Relaxed surfaces of NiBeP (F-43m)

Miller indices refer to the conventional cell with roughly a = 5.1 Å. A slab's termination, or an adsorbate's site, needn't be the most stable one. Unless it was free, the lattice is the bulk crystal's, which may come from another functional.

A (111) slab (3 Be, 3 Ni and 3 P atoms), relaxed in r2SCAN with the first 5 atoms held:
9
Lattice="3.6243 0 0 -1.8122 3.1388 0 0 0 21.3781" pbc="T T F"
Be 1.812 1.046 6.389
Ni 0 0 6.59
P 0 2.093 7.114
Be 0 0 8.699
Ni 0 2.093 9.439
P 1.812 1.046 10.091
Be 0 2.093 11.68
Ni 1.812 1.046 12.323
P 0 0 12.824

A (111) slab (3 Be, 3 Ni and 3 P atoms), relaxed in r2SCAN with the first 5 atoms held:
9
Lattice="3.6243 0 0 -1.8122 3.1388 0 0 0 21.3781" pbc="T T F"
P 0 0 5.988
Ni 1.812 1.046 6.489
Be 0 2.093 7.182
P 1.812 1.046 8.699
Ni 0 2.093 9.439
Be 0 0 9.782
P 0 2.093 11.757
Ni 0 0 12.05
Be 1.812 1.046 12.429

A (111) slab with Cl added as an adsorbate (9 Be, 1 Cl, 9 Ni and 9 P atoms), relaxed in r2SCAN with the first 15 atoms held:
28
Lattice="0 6.2775 0 -5.4365 3.1388 0 0 0 21.3781" pbc="T T F"
P 0 0 5.988
P -1.812 3.139 5.988
P -3.624 6.278 5.988
Ni -1.812 1.046 6.489
Ni -3.624 4.185 6.489
Ni 0 4.185 6.489
Be -3.624 2.093 7.182
Be 0 2.093 7.182
Be -1.812 5.231 7.182
P -1.812 1.046 8.699
P -3.624 4.185 8.699
P 0 4.185 8.699
Ni -3.624 2.093 9.439
Ni 0 2.093 9.439
Ni -1.812 5.231 9.439
Be -5.435 3.14 9.902
Be -1.814 3.14 9.904
Be -3.624 6.275 9.904
P -3.625 2.11 11.717
P -5.421 5.222 11.717
P -1.829 5.222 11.717
Ni -1.806 3.135 12.123
Ni -3.625 6.285 12.123
Ni -0.007 6.274 12.12
Be -0.001 4.185 12.455
Be -1.812 7.323 12.455
Be -3.625 4.184 12.927
Cl -3.624 4.185 14.804

A (111) slab (9 Be, 9 Ni and 9 P atoms), relaxed in r2SCAN with the first 15 atoms held:
27
Lattice="0 6.2775 0 -5.4365 3.1388 0 0 0 21.3781" pbc="T T F"
P 0 0 5.988
P -1.812 3.139 5.988
P -3.624 6.278 5.988
Ni -1.812 1.046 6.489
Ni -3.624 4.185 6.489
Ni 0 4.185 6.489
Be -3.624 2.093 7.182
Be 0 2.093 7.182
Be -1.812 5.231 7.182
P -1.812 1.046 8.699
P -3.624 4.185 8.699
P 0 4.185 8.699
Ni -3.624 2.093 9.439
Ni 0 2.093 9.439
Ni -1.812 5.231 9.439
Be 0 0 9.8
Be -1.812 3.139 9.802
Be -3.624 6.278 9.802
P -3.625 2.092 11.756
P 0 2.092 11.756
P -1.813 5.231 11.756
Ni -1.812 3.138 12.049
Ni -3.625 6.278 12.049
Ni -0.001 6.277 12.046
Be -3.625 4.184 12.426
Be -0.001 4.185 12.429
Be -1.812 7.323 12.429

A (111) slab with OH added as an adsorbate (9 Be, 1 H, 9 Ni, 1 O and 9 P atoms), relaxed in r2SCAN with the first 15 atoms held:
29
Lattice="0 6.2775 0 -5.4365 3.1388 0 0 0 21.3781" pbc="T T F"
P 0 0 5.988
P -1.812 3.139 5.988
P -3.624 6.278 5.988
Ni -1.812 1.046 6.489
Ni -3.624 4.185 6.489
Ni 0 4.185 6.489
Be -3.624 2.093 7.182
Be 0 2.093 7.182
Be -1.812 5.231 7.182
P -1.812 1.046 8.699
P -3.624 4.185 8.699
P 0 4.185 8.699
Ni -3.624 2.093 9.439
Ni 0 2.093 9.439
Ni -1.812 5.231 9.439
Be -3.622 6.283 9.739
Be -1.819 3.143 9.766
Be -5.432 9.403 10.215
P -1.726 5.2 11.683
P -3.641 8.344 11.681
P -5.404 5.12 11.77
Ni -1.766 3.086 12.004
Ni -3.597 6.223 11.969
Be -3.543 4.147 12.453
Be -1.83 7.283 12.458
Ni -5.405 9.372 12.517
Be -5.383 7.201 12.899
O -5.336 7.998 14.198
H -0.699 4.903 14.726

A (111) slab (9 Be, 9 Ni and 9 P atoms), relaxed in r2SCAN with the first 15 atoms held:
27
Lattice="0 6.2775 0 -5.4365 3.1388 0 0 0 21.3781" pbc="T T F"
P 0 0 5.988
P -1.812 3.139 5.988
P -3.624 6.278 5.988
Ni -1.812 1.046 6.489
Ni -3.624 4.185 6.489
Ni 0 4.185 6.489
Be -3.624 2.093 7.182
Be 0 2.093 7.182
Be -1.812 5.231 7.182
P -1.812 1.046 8.699
P -3.624 4.185 8.699
P 0 4.185 8.699
Ni -3.624 2.093 9.439
Ni 0 2.093 9.439
Ni -1.812 5.231 9.439
Be 0 0.021 9.813
Be -1.812 3.16 9.81
Be -3.624 6.299 9.81
P -5.053 4.772 11.725
P -1.428 4.773 11.724
P -3.241 7.912 11.724
Ni -1.413 2.675 11.933
Ni -3.226 5.814 11.932
Ni -5.038 8.952 11.938
Be -3.224 3.72 12.376
Be -5.037 6.858 12.375
Be -1.413 6.859 12.376

A (111) slab with Cl added as an adsorbate (9 Be, 1 Cl, 9 Ni and 9 P atoms), relaxed in r2SCAN with the first 15 atoms held:
28
Lattice="0 6.2775 0 -5.4365 3.1388 0 0 0 21.3781" pbc="T T F"
P 0 0 5.988
P -1.812 3.139 5.988
P -3.624 6.278 5.988
Ni -1.812 1.046 6.489
Ni -3.624 4.185 6.489
Ni 0 4.185 6.489
Be -3.624 2.093 7.182
Be 0 2.093 7.182
Be -1.812 5.231 7.182
P -1.812 1.046 8.699
P -3.624 4.185 8.699
P 0 4.185 8.699
Ni -3.624 2.093 9.439
Ni 0 2.093 9.439
Ni -1.812 5.231 9.439
Be -1.817 3.132 9.751
Be -3.633 6.278 9.753
Be -5.421 3.148 10.217
P -3.605 2.169 11.684
P -5.359 5.207 11.684
P -1.699 5.294 11.776
Ni -1.741 3.181 11.972
Ni -3.55 6.315 11.975
Be -1.783 1.122 12.477
Ni -5.377 3.171 12.513
Be -5.355 7.307 12.477
Be -3.496 4.256 12.849
Cl -4.254 3.819 14.594

A (111) slab (9 Be, 9 Ni and 9 P atoms), relaxed in r2SCAN with the first 15 atoms held:
27
Lattice="0 6.2775 0 -5.4365 3.1388 0 0 0 21.3781" pbc="T T F"
P 0 0 5.988
P -1.812 3.139 5.988
P -3.624 6.278 5.988
Ni -1.812 1.046 6.489
Ni -3.624 4.185 6.489
Ni 0 4.185 6.489
Be -3.624 2.093 7.182
Be 0 2.093 7.182
Be -1.812 5.231 7.182
P -1.812 1.046 8.699
P -3.624 4.185 8.699
P 0 4.185 8.699
Ni -3.624 2.093 9.439
Ni 0 2.093 9.439
Ni -1.812 5.231 9.439
Be -1.84 3.123 9.794
Be -3.651 6.262 9.802
Be -0.028 6.261 9.794
P -3.15 2.366 11.734
P -4.961 5.506 11.738
P -1.338 5.506 11.734
Ni -4.96 3.414 11.938
Ni -1.336 3.414 11.939
Ni -3.147 6.553 11.951
Be -1.333 1.323 12.367
Be -3.147 4.459 12.368
Be -4.96 7.601 12.368

A (111) slab (9 Be, 9 Ni and 9 P atoms), relaxed in HSE06+D4 with the first 15 atoms held:
27
Lattice="0 6.2775 0 -5.4365 3.1388 0 0 0 21.3781" pbc="T T F"
P 0 0 5.988
P -1.812 3.139 5.988
P -3.624 6.278 5.988
Ni -1.812 1.046 6.489
Ni -3.624 4.185 6.489
Ni 0 4.185 6.489
Be -3.624 2.093 7.182
Be 0 2.093 7.182
Be -1.812 5.231 7.182
P -1.812 1.046 8.699
P -3.624 4.185 8.699
P 0 4.185 8.699
Ni -3.624 2.093 9.439
Ni 0 2.093 9.439
Ni -1.812 5.231 9.439
Be 0 0.03 9.776
Be -1.812 3.169 9.773
Be -3.624 6.308 9.772
P -5.299 4.629 11.685
P -1.675 4.629 11.684
P -3.487 7.768 11.684
Ni -1.668 2.534 11.887
Ni -3.481 5.673 11.886
Ni -5.293 8.811 11.892
Be -3.479 3.578 12.234
Be -5.292 6.716 12.234
Be -1.668 6.717 12.234

A (111) slab with Cl added as an adsorbate (9 Be, 1 Cl, 9 Ni and 9 P atoms), relaxed in HSE06+D4 with the first 15 atoms held:
28
Lattice="0 6.2775 0 -5.4365 3.1388 0 0 0 21.3781" pbc="T T F"
P 0 0 5.988
P -1.812 3.139 5.988
P -3.624 6.278 5.988
Ni -1.812 1.046 6.489
Ni -3.624 4.185 6.489
Ni 0 4.185 6.489
Be -3.624 2.093 7.182
Be 0 2.093 7.182
Be -1.812 5.231 7.182
P -1.812 1.046 8.699
P -3.624 4.185 8.699
P 0 4.185 8.699
Ni -3.624 2.093 9.439
Ni 0 2.093 9.439
Ni -1.812 5.231 9.439
Be -1.82 3.139 9.752
Be -0.004 6.271 9.751
Be -3.613 6.284 10.176
P -3.544 2.074 11.652
P -5.337 5.288 11.72
P -1.788 5.31 11.652
Ni -5.363 3.18 11.965
Ni -1.74 3.181 11.965
Be -3.546 4.182 12.388
Ni -3.572 6.308 12.449
Be -5.4 7.393 12.388
Be -1.703 1.109 12.782
Cl -2.413 6.977 14.535

A (111) slab with OH added as an adsorbate (9 Be, 1 H, 9 Ni, 1 O and 9 P atoms), relaxed in HSE06+D4 with the first 15 atoms held:
29
Lattice="0 6.2775 0 -5.4365 3.1388 0 0 0 21.3781" pbc="T T F"
P 0 0 5.988
P -1.812 3.139 5.988
P -3.624 6.278 5.988
Ni -1.812 1.046 6.489
Ni -3.624 4.185 6.489
Ni 0 4.185 6.489
Be -3.624 2.093 7.182
Be 0 2.093 7.182
Be -1.812 5.231 7.182
P -1.812 1.046 8.699
P -3.624 4.185 8.699
P 0 4.185 8.699
Ni -3.624 2.093 9.439
Ni 0 2.093 9.439
Ni -1.812 5.231 9.439
Be -3.624 6.284 9.736
Be -1.818 3.143 9.765
Be -5.432 9.407 10.167
P -5.4 5.128 11.718
P -1.72 5.184 11.654
P -3.636 8.328 11.651
Ni -1.766 3.075 11.99
Ni -3.586 6.211 11.952
Be -3.548 4.134 12.356
Be -1.814 7.27 12.361
Ni -5.398 9.369 12.443
Be -5.378 7.213 12.846
O -5.311 7.936 14.168
H -0.651 4.825 14.725
